Relaxed crystal structures

KFeSiO4 (P31c), relaxed in HSE06:
{"group": "P31c", "cell": {"a": 5.285, "c": 9.018}, "sites": [["K", "2a", 0, 0, 0], ["Fe", "2b", "1/3", "2/3", 0.1961], ["Si", "2b", "1/3", "2/3", 0.8116], ["O", "2b", "1/3", "2/3", 0.9913], ["O", "6c", 0.0285, 0.389, 0.7549]]}

Fe2Ge3O8 (P4332), relaxed in HSE06:
{"group": "P4_332", "cell": {"a": 8.297}, "sites": [["Fe", "8c", 0.0104, 0.0104, 0.0104], ["Ge", "12d", 0.125, 0.3783, 0.8717], ["O", "8c", 0.3843, 0.3843, 0.3843], ["O", "24e", 0.0901, 0.1431, 0.3989]]}

Li5Fe7O12 (C2), relaxed in HSE06:
{"group": "C2", "cell": {"a": 5.057, "b": 8.851, "c": 9.828, "beta": 101.14}, "sites": [["Li", "2a", 0, 0, 0], ["Li", "4c", 0.2487, 0.8257, 0.2488], ["Li", "4c", 0.2488, 0.9971, 0.7564], ["Fe", "2a", 0, 0.3376, 0], ["Fe", "2a", 0, 0.6664, 0], ["Fe", "2b", 0, 0.1417, 0.5], ["Fe", "2b", 0, 0.4854, 0.5], ["Fe", "2b", 0, 0.842, 0.5], ["Fe", "4c", 0.249, 0.1578, 0.2469], ["O", "4c", 0.1175, 0.6581, 0.3762], ["O", "4c", 0.1191, 0.1733, 0.8784], ["O", "4c", 0.1176, 0.5037, 0.8815], ["O", "4c", 0.1229, 0.9979, 0.3636], ["O", "4c", 0.1377, 0.8165, 0.8781], ["O", "4c", 0.1358, 0.3143, 0.3795]]}

LiFeGeO4 (Imma), relaxed in HSE06:
{"group": "Imma", "cell": {"a": 5.754, "b": 5.915, "c": 8.328}, "sites": [["Li", "4e", 0, 0.25, 0.6156], ["Fe", "4a", 0, 0, 0], ["Ge", "4c", 0.25, 0.25, 0.25], ["O", "8h", 0, 0.0334, 0.2447], ["O", "8i", 0.2337, 0.25, 0.0244]]}

LiFeGeO4 (R3), relaxed in HSE06:
{"group": "R3", "cell": {"a": 14.093, "c": 9.422}, "sites": [["Li", "9b", 0.0188, 0.2085, 0.0846], ["Li", "9b", 0.9788, 0.7882, 0.5836], ["Fe", "9b", 0.019, 0.2139, 0.4159], ["Fe", "9b", 0.9823, 0.7889, 0.916], ["Ge", "9b", 0.2133, 0.1959, 0.2514], ["Ge", "9b", 0.787, 0.8038, 0.7506], ["O", "9b", 0.0986, 0.2134, 0.2584], ["O", "9b", 0.9018, 0.7859, 0.7573], ["O", "9b", 0.3302, 0.3263, 0.2519], ["O", "9b", 0.6714, 0.6726, 0.751], ["O", "9b", 0.2121, 0.1215, 0.4009], ["O", "9b", 0.7916, 0.8716, 0.5922], ["O", "9b", 0.2062, 0.1283, 0.0919], ["O", "9b", 0.7902, 0.8775, 0.9013]]}
